Relaxed surfaces of Pt2SnO6 (P21/c)

Miller indices refer to the conventional cell with roughly a = 7.8 Å, b = 4.6 Å, c = 5.6 Å, beta = 91.8°. A slab's termination, or an adsorbate's site, needn't be the most stable one. Unless it was free, the lattice is the bulk crystal's, which may come from another functional.

A (11-1) slab (48 O, 16 Pt and 8 Sn atoms), relaxed in r2SCAN:
72
Lattice="7.2317 0 0 -3.0508 8.5735 0 0 0 26.5853" pbc="T T F"
O 1.538 2.926 7.074
O 4.092 8.462 7.114
O 2.818 5.695 7.208
Sn 0.668 1.438 8.148
O 6.017 2.362 8.137
O 0.222 5.159 8.082
O -1.954 6.276 8.227
O 2.518 0.5 8.309
O 1.681 7.982 8.281
Pt 2.027 4.31 8.377
Pt 5.639 4.331 8.415
Pt -0.136 7.102 8.412
Pt 3.469 7.124 8.409
Sn 4.285 1.415 8.5
O 3.82 3.446 8.524
O 7.141 0.069 9.638
O 1.267 2.847 9.574
O 2.64 5.765 9.658
O -1.256 4.193 10.435
O 4.405 1.341 10.491
O 0.136 7.014 10.475
O 4.648 6.553 11.342
O 1.881 0.793 11.461
O 3.245 3.752 11.52
Sn 1.422 2.82 11.578
Pt 2.821 5.717 11.627
Pt -2.987 8.511 11.626
Sn 5.054 2.828 11.742
Pt -0.787 5.71 11.684
Pt 0.609 8.508 11.724
O -0.376 1.883 11.781
O 1.013 4.848 11.89
O 2.433 7.664 11.909
O 5.678 4.331 12.945
O -0.299 7.211 12.943
O 4.167 1.442 12.983
O 1.55 2.724 13.64
O 3.061 5.612 13.602
O -2.755 8.417 13.642
O 6.215 2.207 14.695
O 1.744 7.964 14.676
Sn 2.174 4.227 14.843
O 0.372 5.172 14.805
Pt 0.783 1.345 14.901
Pt 3.568 7.12 14.862
Pt 4.407 1.338 14.958
Sn -1.426 4.235 15.007
Pt -0.067 7.117 14.96
O 3.983 3.303 15.066
O -1.885 6.262 15.124
O 2.58 0.502 15.244
O 7.092 0.041 16.11
O 2.822 5.714 16.094
O 1.252 2.862 16.15
O 4.588 1.29 16.927
O 0.087 6.986 16.947
O -1.271 4.208 17.011
O 3.408 3.609 18.061
Sn 2.943 5.64 18.085
Pt 1.589 2.724 18.17
Pt 5.201 2.745 18.209
Pt -2.919 8.526 18.173
Pt 0.708 8.505 18.176
O 4.709 6.555 18.276
O 2.496 7.647 18.304
O 1.95 0.779 18.358
O 1.211 4.693 18.448
Sn -0.672 5.617 18.437
O -0.225 1.896 18.504
O 4.41 1.36 19.377
O 5.689 4.129 19.512
O 0.085 7.166 19.472

A (011) slab (36 O, 12 Pt and 6 Sn atoms), relaxed in r2SCAN:
54
Lattice="7.2317 0 0 -0.1574 7.8653 0 0 0 24.8232" pbc="T T F"
O 6.862 7.01 7.177
O 0.918 4.685 7.489
Pt 6.4 5.243 7.915
O 2.435 7.376 7.921
Pt 2.574 5.337 8.026
O 4.51 6.006 8.046
O 1.569 1.979 8.272
O 5.594 3.57 8.313
Sn 0.719 0.191 8.587
Sn 4.187 7.816 8.873
O 6.075 0.974 8.972
O 3.128 4.168 9.525
O 6.975 6.192 9.541
O 3.89 1.708 9.845
Pt 5.706 2.634 10.018
Pt 2.094 2.543 10.063
O 0.309 3.479 10.169
O 1.322 0.743 10.519
O 4.219 6.904 10.68
O 5.344 4.253 11.139
Pt -0.081 5.134 11.228
Pt 3.528 5.095 11.284
O 1.739 5.984 11.402
O 5.94 1.646 11.791
O 2.6 3.417 11.852
O 6.715 6.837 12.185
Sn 1.287 7.75 12.412
Sn 4.903 7.75 12.412
O 3.248 0.797 12.638
O 0.132 4.216 12.971
O 4.023 5.987 13.032
O 0.993 1.649 13.422
Pt 6.436 2.539 13.54
Pt 2.813 2.499 13.595
O 4.62 3.381 13.684
O 5.745 0.73 14.143
O 1.41 6.89 14.304
O 2.423 4.155 14.655
Pt 4.257 5 14.806
Pt 0.638 5.091 14.761
O 6.074 5.925 14.979
O 2.989 1.442 15.282
O 6.836 3.466 15.298
O 3.889 6.66 15.851
Sn 5.619 7.683 15.95
Sn 2.013 7.443 16.236
O 4.37 4.064 16.51
O 1.164 5.655 16.552
O 5.454 1.628 16.777
Pt 0.158 2.297 16.797
O 0.297 0.258 16.902
Pt 3.564 2.391 16.908
O 1.814 2.948 17.334
O 3.101 0.624 17.647

A (10-1) slab (36 O, 12 Pt and 6 Sn atoms), relaxed in r2SCAN:
54
Lattice="4.5743 0 0 0 9.5386 0 0 0 27.4056" pbc="T T F"
O 0.822 1.699 6.966
O 0.887 7.852 6.993
O 0.792 4.765 7.075
Sn 0.155 0.023 7.836
Pt 0.039 3.2 7.995
Pt 0.033 6.357 7.951
O 3.492 4.771 8.619
O 3.603 8.003 8.649
O 3.545 1.57 8.671
O 1.37 0.048 9.457
O 1.196 6.314 9.528
O 1.221 3.153 9.584
Pt 2.296 4.74 10.205
Sn 2.339 7.977 10.223
Pt 2.335 1.602 10.252
O 3.38 3.193 10.919
O 3.358 0.05 11.024
O 3.232 6.325 11.007
O 0.956 7.994 11.739
O 1.064 4.739 11.8
O 1.09 1.595 11.864
Pt 0.03 3.168 12.527
Sn 0.022 6.37 12.542
Pt 0.029 0.038 12.577
O 3.553 1.609 13.245
O 3.656 4.744 13.333
O 3.551 7.998 13.299
O 1.263 3.155 14.107
O 1.369 6.409 14.072
O 1.266 0.005 14.161
Pt 2.317 1.577 14.829
Sn 2.309 4.783 14.863
Pt 2.318 7.985 14.879
O 3.377 0.02 15.542
O 3.351 6.414 15.605
O 3.243 3.159 15.667
O 1.071 1.564 16.382
O 0.945 4.828 16.399
O 1.093 7.96 16.487
Pt 0.048 0.012 17.154
Sn 0.052 3.176 17.182
Pt 0.009 6.413 17.2
O 3.508 8 17.822
O 3.657 1.566 17.949
O 3.483 4.838 17.877
O 1.257 0.044 18.734
O 1.316 3.15 18.757
O 1.205 6.381 18.787
Pt 2.326 7.953 19.41
Pt 2.321 4.796 19.455
Sn 2.442 1.591 19.57
O 3.079 6.388 20.331
O 3.175 3.301 20.413
O 3.11 9.454 20.44

A (010) slab (36 O, 12 Pt and 6 Sn atoms), relaxed in r2SCAN:
54
Lattice="5.6011 0 0 -0.2032 7.8643 0 0 0 27.8359" pbc="T T F"
O 1.414 1.099 7.126
O 4.9 6.14 7.059
O 3.145 3.629 7.238
Sn -0.106 7.783 8.081
Pt 1.791 2.652 8.285
Pt 3.641 5.225 8.268
O 0.25 1.706 9.247
O 3.937 7.023 9.192
O 3.122 1.757 9.394
O 2.212 4.293 9.4
O 5.014 4.288 9.364
O 1.137 6.888 9.449
Pt 4.597 2.644 10.478
Pt 0.829 5.191 10.501
Sn 2.629 7.827 10.482
O 4.333 0.929 11.463
O 0.454 3.526 11.564
O 2.281 6.089 11.575
O 3.285 3.522 11.749
O 5.075 6.1 11.703
O 1.564 0.889 11.804
Pt 1.797 2.643 12.781
Pt 3.61 5.203 12.78
Sn -0.201 7.856 12.763
O 3.832 6.968 13.714
O 0.3 1.758 13.815
O 2.148 4.313 13.846
O 3.1 1.758 14.02
O 4.949 4.313 13.989
O 1.031 6.968 14.122
Pt 4.597 2.643 15.055
Pt 0.809 5.203 15.056
Sn 2.6 7.856 15.073
O 4.365 0.889 16.032
O 0.485 3.522 16.087
O 2.275 6.1 16.133
O 3.254 3.526 16.272
O 5.081 6.089 16.261
O 1.533 0.929 16.373
Pt 3.629 5.191 17.334
Pt 1.796 2.644 17.358
Sn -0.172 7.827 17.354
O 0.321 1.757 18.442
O 5.013 4.293 18.436
O 3.938 6.888 18.387
O 2.213 4.288 18.472
O 3.05 1.706 18.589
O 1.137 7.023 18.644
Pt 4.592 2.652 19.55
Pt 0.841 5.225 19.568
Sn 2.695 7.783 19.755
O 0.344 3.629 20.598
O 4.215 1.099 20.71
O 2.1 6.14 20.777
